Relaxed structures from a DFT study of CO2 adsorbed on Pt(111)

They can include metastable forms and reference structures, such as a clean host or a free molecule. Learned potentials proposed many of the starting structures, and made any amorphous part.

A slab (CO2Pt76), relaxed in rev-vdW-DF2 with the first 38 atoms held:
79
Lattice="12.1874 0 0 -6.0937 10.5546 0 0 0 22.5" pbc="T T F"
Pt 0 0 6
Pt 4.811 0.555 6
Pt 9.622 1.111 6
Pt 2.245 1.667 6
Pt 7.056 2.222 6
Pt -0.321 2.777 6
Pt 4.49 3.333 6
Pt 9.301 3.889 6
Pt 1.924 4.444 6
Pt 6.735 5 6
Pt -0.641 5.555 6
Pt 4.169 6.111 6
Pt -3.207 6.666 6
Pt 1.604 7.222 6
Pt 6.414 7.777 6
Pt -0.962 8.333 6
Pt 3.849 8.888 6
Pt -3.528 9.444 6
Pt 1.283 9.999 6
Pt 3.207 0.37 8.283
Pt 8.018 0.926 8.283
Pt 0.641 1.481 8.283
Pt 5.452 2.037 8.283
Pt 10.263 2.592 8.283
Pt 2.886 3.148 8.283
Pt 7.697 3.703 8.283
Pt 0.321 4.259 8.283
Pt 5.132 4.814 8.283
Pt -2.245 5.37 8.283
Pt 2.566 5.925 8.283
Pt 7.377 6.481 8.283
Pt 0 7.036 8.283
Pt 4.811 7.592 8.283
Pt -2.566 8.147 8.283
Pt 2.245 8.703 8.283
Pt -5.132 9.258 8.283
Pt -0.321 9.814 8.283
Pt 4.49 10.369 8.283
Pt 1.607 0.184 10.543
Pt 6.417 0.739 10.543
Pt 11.228 1.294 10.543
Pt 3.852 1.85 10.543
Pt 8.662 2.405 10.543
Pt 1.286 2.961 10.543
Pt 6.097 3.517 10.543
Pt -1.28 4.071 10.542
Pt 3.532 4.627 10.543
Pt 8.342 5.183 10.543
Pt 0.966 5.738 10.543
Pt 5.777 6.294 10.543
Pt -1.6 6.85 10.543
Pt 3.212 7.405 10.542
Pt -4.166 7.961 10.543
Pt 0.644 8.516 10.542
Pt 5.456 9.072 10.543
Pt -1.921 9.628 10.543
Pt 2.89 10.182 10.543
Pt 0.01 0.009 12.837
Pt 4.82 0.565 12.837
Pt 9.631 1.12 12.837
Pt 2.254 1.676 12.838
Pt 7.065 2.231 12.837
Pt -0.311 2.787 12.837
Pt 4.499 3.343 12.838
Pt 9.309 3.897 12.837
Pt 1.934 4.453 12.838
Pt 6.744 5.009 12.837
Pt -0.635 5.563 12.834
Pt 4.178 6.12 12.837
Pt -3.199 6.675 12.837
Pt 1.614 7.233 12.832
Pt 6.423 7.786 12.837
Pt -0.954 8.343 12.837
Pt 3.858 8.898 12.836
Pt -3.519 9.453 12.837
Pt 1.292 10.009 12.837
O -0.418 5.781 16.178
C 0.51 6.493 16.177
O 1.439 7.205 16.179

A slab (CO2Pt76), relaxed in rev-vdW-DF2 with the first 38 atoms held:
79
Lattice="12.1874 0 0 -6.0937 10.5546 0 0 0 22.5" pbc="T T F"
Pt 0 0 6
Pt 4.811 0.555 6
Pt 9.622 1.111 6
Pt 2.245 1.667 6
Pt 7.056 2.222 6
Pt -0.321 2.777 6
Pt 4.49 3.333 6
Pt 9.301 3.889 6
Pt 1.924 4.444 6
Pt 6.735 5 6
Pt -0.641 5.555 6
Pt 4.169 6.111 6
Pt -3.207 6.666 6
Pt 1.604 7.222 6
Pt 6.414 7.777 6
Pt -0.962 8.333 6
Pt 3.849 8.888 6
Pt -3.528 9.444 6
Pt 1.283 9.999 6
Pt 3.207 0.37 8.283
Pt 8.018 0.926 8.283
Pt 0.641 1.481 8.283
Pt 5.452 2.037 8.283
Pt 10.263 2.592 8.283
Pt 2.886 3.148 8.283
Pt 7.697 3.703 8.283
Pt 0.321 4.259 8.283
Pt 5.132 4.814 8.283
Pt -2.245 5.37 8.283
Pt 2.566 5.925 8.283
Pt 7.377 6.481 8.283
Pt 0 7.036 8.283
Pt 4.811 7.592 8.283
Pt -2.566 8.147 8.283
Pt 2.245 8.703 8.283
Pt -5.132 9.258 8.283
Pt -0.321 9.814 8.283
Pt 4.49 10.369 8.283
Pt 1.607 0.183 10.544
Pt 6.418 0.739 10.543
Pt 11.229 1.294 10.544
Pt 3.852 1.849 10.543
Pt 8.663 2.405 10.543
Pt 1.286 2.96 10.543
Pt 6.097 3.516 10.543
Pt -1.279 4.071 10.543
Pt 3.531 4.626 10.543
Pt 8.343 5.182 10.543
Pt 0.966 5.738 10.543
Pt 5.778 6.294 10.541
Pt -1.6 6.849 10.543
Pt 3.211 7.405 10.543
Pt -4.165 7.96 10.543
Pt 0.645 8.516 10.542
Pt 5.456 9.071 10.543
Pt -1.921 9.627 10.543
Pt 2.89 10.183 10.543
Pt 0.009 0.008 12.838
Pt 4.82 0.563 12.837
Pt 9.631 1.119 12.838
Pt 2.254 1.674 12.837
Pt 7.065 2.23 12.837
Pt -0.311 2.785 12.837
Pt 4.5 3.34 12.837
Pt 9.31 3.896 12.837
Pt 1.933 4.451 12.837
Pt 6.746 5.007 12.836
Pt -0.633 5.562 12.838
Pt 4.182 6.117 12.832
Pt -3.198 6.674 12.837
Pt 1.611 7.23 12.834
Pt 6.424 7.786 12.837
Pt -0.954 8.341 12.836
Pt 3.859 8.897 12.837
Pt -3.519 9.452 12.837
Pt 1.293 10.007 12.837
O 4.066 6.15 16.166
C 3.019 6.671 16.177
O 1.971 7.192 16.189

A slab (CO2Pt76), relaxed in rev-vdW-DF2 with the first 38 atoms held:
79
Lattice="12.1874 0 0 -6.0937 10.5546 0 0 0 22.5" pbc="T T F"
Pt 0 0 6
Pt 4.811 0.555 6
Pt 9.622 1.111 6
Pt 2.245 1.667 6
Pt 7.056 2.222 6
Pt -0.321 2.777 6
Pt 4.49 3.333 6
Pt 9.301 3.889 6
Pt 1.924 4.444 6
Pt 6.735 5 6
Pt -0.641 5.555 6
Pt 4.169 6.111 6
Pt -3.207 6.666 6
Pt 1.604 7.222 6
Pt 6.414 7.777 6
Pt -0.962 8.333 6
Pt 3.849 8.888 6
Pt -3.528 9.444 6
Pt 1.283 9.999 6
Pt 3.207 0.37 8.283
Pt 8.018 0.926 8.283
Pt 0.641 1.481 8.283
Pt 5.452 2.037 8.283
Pt 10.263 2.592 8.283
Pt 2.886 3.148 8.283
Pt 7.697 3.703 8.283
Pt 0.321 4.259 8.283
Pt 5.132 4.814 8.283
Pt -2.245 5.37 8.283
Pt 2.566 5.925 8.283
Pt 7.377 6.481 8.283
Pt 0 7.036 8.283
Pt 4.811 7.592 8.283
Pt -2.566 8.147 8.283
Pt 2.245 8.703 8.283
Pt -5.132 9.258 8.283
Pt -0.321 9.814 8.283
Pt 4.49 10.369 8.283
Pt 1.607 0.183 10.543
Pt 6.418 0.738 10.543
Pt 11.229 1.294 10.544
Pt 3.852 1.849 10.543
Pt 8.663 2.405 10.543
Pt 1.286 2.961 10.543
Pt 6.097 3.515 10.542
Pt -1.279 4.072 10.543
Pt 3.532 4.627 10.543
Pt 8.342 5.182 10.543
Pt 0.966 5.738 10.543
Pt 5.776 6.294 10.543
Pt -1.599 6.849 10.541
Pt 3.211 7.405 10.543
Pt -4.166 7.96 10.543
Pt 0.645 8.516 10.543
Pt 5.455 9.072 10.543
Pt -1.921 9.627 10.543
Pt 2.89 10.182 10.544
Pt 0.009 0.008 12.837
Pt 4.82 0.564 12.837
Pt 9.631 1.12 12.838
Pt 2.254 1.675 12.837
Pt 7.066 2.23 12.837
Pt -0.312 2.786 12.838
Pt 4.499 3.341 12.836
Pt 9.311 3.896 12.837
Pt 1.933 4.452 12.837
Pt 6.742 5.007 12.834
Pt -0.632 5.563 12.836
Pt 4.178 6.119 12.838
Pt -3.196 6.677 12.832
Pt 1.613 7.23 12.837
Pt 6.423 7.787 12.837
Pt -0.952 8.342 12.836
Pt 3.858 8.897 12.838
Pt -3.519 9.453 12.837
Pt 1.292 10.008 12.837
O 7.098 5.065 16.19
C 8.004 5.805 16.177
O -3.278 6.546 16.165

A slab (CO2Pt76), relaxed in rev-vdW-DF2 with the first 38 atoms held:
79
Lattice="12.1874 0 0 -6.0937 10.5546 0 0 0 22.5" pbc="T T F"
Pt 0 0 6
Pt 4.811 0.555 6
Pt 9.622 1.111 6
Pt 2.245 1.667 6
Pt 7.056 2.222 6
Pt -0.321 2.777 6
Pt 4.49 3.333 6
Pt 9.301 3.889 6
Pt 1.924 4.444 6
Pt 6.735 5 6
Pt -0.641 5.555 6
Pt 4.169 6.111 6
Pt -3.207 6.666 6
Pt 1.604 7.222 6
Pt 6.414 7.777 6
Pt -0.962 8.333 6
Pt 3.849 8.888 6
Pt -3.528 9.444 6
Pt 1.283 9.999 6
Pt 3.207 0.37 8.283
Pt 8.018 0.926 8.283
Pt 0.641 1.481 8.283
Pt 5.452 2.037 8.283
Pt 10.263 2.592 8.283
Pt 2.886 3.148 8.283
Pt 7.697 3.703 8.283
Pt 0.321 4.259 8.283
Pt 5.132 4.814 8.283
Pt -2.245 5.37 8.283
Pt 2.566 5.925 8.283
Pt 7.377 6.481 8.283
Pt 0 7.036 8.283
Pt 4.811 7.592 8.283
Pt -2.566 8.147 8.283
Pt 2.245 8.703 8.283
Pt -5.132 9.258 8.283
Pt -0.321 9.814 8.283
Pt 4.49 10.369 8.283
Pt 1.606 0.183 10.542
Pt 6.418 0.737 10.543
Pt 11.228 1.294 10.543
Pt 3.852 1.849 10.543
Pt 8.663 2.404 10.543
Pt 1.286 2.961 10.543
Pt 6.097 3.515 10.543
Pt -1.279 4.071 10.543
Pt 3.531 4.627 10.543
Pt 8.341 5.181 10.541
Pt 0.966 5.738 10.543
Pt 5.776 6.293 10.543
Pt -1.6 6.849 10.543
Pt 3.211 7.404 10.544
Pt -4.167 7.96 10.543
Pt 0.645 8.515 10.543
Pt 5.455 9.071 10.543
Pt -1.921 9.626 10.543
Pt 2.89 10.182 10.543
Pt 0.008 0.007 12.837
Pt 4.82 0.563 12.837
Pt 9.63 1.118 12.837
Pt 2.254 1.675 12.837
Pt 7.065 2.229 12.837
Pt -0.312 2.785 12.837
Pt 4.499 3.341 12.837
Pt 9.31 3.895 12.836
Pt 1.933 4.452 12.837
Pt 6.743 5.007 12.836
Pt -0.632 5.562 12.837
Pt 4.178 6.118 12.838
Pt -3.197 6.67 12.831
Pt 1.613 7.229 12.837
Pt 6.422 7.784 12.837
Pt -0.952 8.34 12.837
Pt 3.857 8.896 12.838
Pt -3.519 9.454 12.835
Pt 1.292 10.006 12.837
O -3.309 6.722 16.175
C -3.435 7.885 16.179
O -3.56 9.048 16.185

A slab (CO2Pt76), relaxed in rev-vdW-DF2 with the first 38 atoms held:
79
Lattice="12.1874 0 0 -6.0937 10.5546 0 0 0 22.5" pbc="T T F"
Pt 0 0 6
Pt 4.811 0.555 6
Pt 9.622 1.111 6
Pt 2.245 1.667 6
Pt 7.056 2.222 6
Pt -0.321 2.777 6
Pt 4.49 3.333 6
Pt 9.301 3.889 6
Pt 1.924 4.444 6
Pt 6.735 5 6
Pt -0.641 5.555 6
Pt 4.169 6.111 6
Pt -3.207 6.666 6
Pt 1.604 7.222 6
Pt 6.414 7.777 6
Pt -0.962 8.333 6
Pt 3.849 8.888 6
Pt -3.528 9.444 6
Pt 1.283 9.999 6
Pt 3.207 0.37 8.283
Pt 8.018 0.926 8.283
Pt 0.641 1.481 8.283
Pt 5.452 2.037 8.283
Pt 10.263 2.592 8.283
Pt 2.886 3.148 8.283
Pt 7.697 3.703 8.283
Pt 0.321 4.259 8.283
Pt 5.132 4.814 8.283
Pt -2.245 5.37 8.283
Pt 2.566 5.925 8.283
Pt 7.377 6.481 8.283
Pt 0 7.036 8.283
Pt 4.811 7.592 8.283
Pt -2.566 8.147 8.283
Pt 2.245 8.703 8.283
Pt -5.132 9.258 8.283
Pt -0.321 9.814 8.283
Pt 4.49 10.369 8.283
Pt 1.617 0.185 10.538
Pt 6.428 0.75 10.535
Pt 11.239 1.303 10.538
Pt 3.863 1.857 10.54
Pt 8.683 2.422 10.541
Pt 1.296 2.959 10.533
Pt 6.111 3.526 10.539
Pt 3.543 4.636 10.534
Pt 8.358 5.191 10.542
Pt 5.782 6.304 10.534
Pt -4.153 7.963 10.539
Pt 5.459 9.071 10.535
Pt -1.913 9.632 10.526
Pt 2.901 10.193 10.541
Pt -1.256 4.097 10.57
Pt 0.964 5.736 10.557
Pt -1.58 6.843 10.563
Pt 3.18 7.408 10.602
Pt 0.658 8.519 10.556
Pt 0.039 0.017 12.832
Pt 4.847 0.584 12.833
Pt 9.659 1.14 12.835
Pt 2.281 1.676 12.833
Pt 7.097 2.252 12.833
Pt -0.284 2.789 12.832
Pt 4.54 3.345 12.834
Pt 9.346 3.919 12.84
Pt 1.991 4.419 12.805
Pt 6.782 5.021 12.833
Pt 4.24 6.114 12.836
Pt -3.182 6.693 12.838
Pt 6.448 7.801 12.836
Pt -0.966 8.394 12.802
Pt 3.904 8.929 12.838
Pt -3.503 9.469 12.835
Pt 1.317 10.041 12.823
Pt 1.677 7.234 12.898
Pt -0.59 5.582 12.974
C 0.033 6.102 14.895
O 1.063 6.871 14.885
O -0.625 5.634 15.789
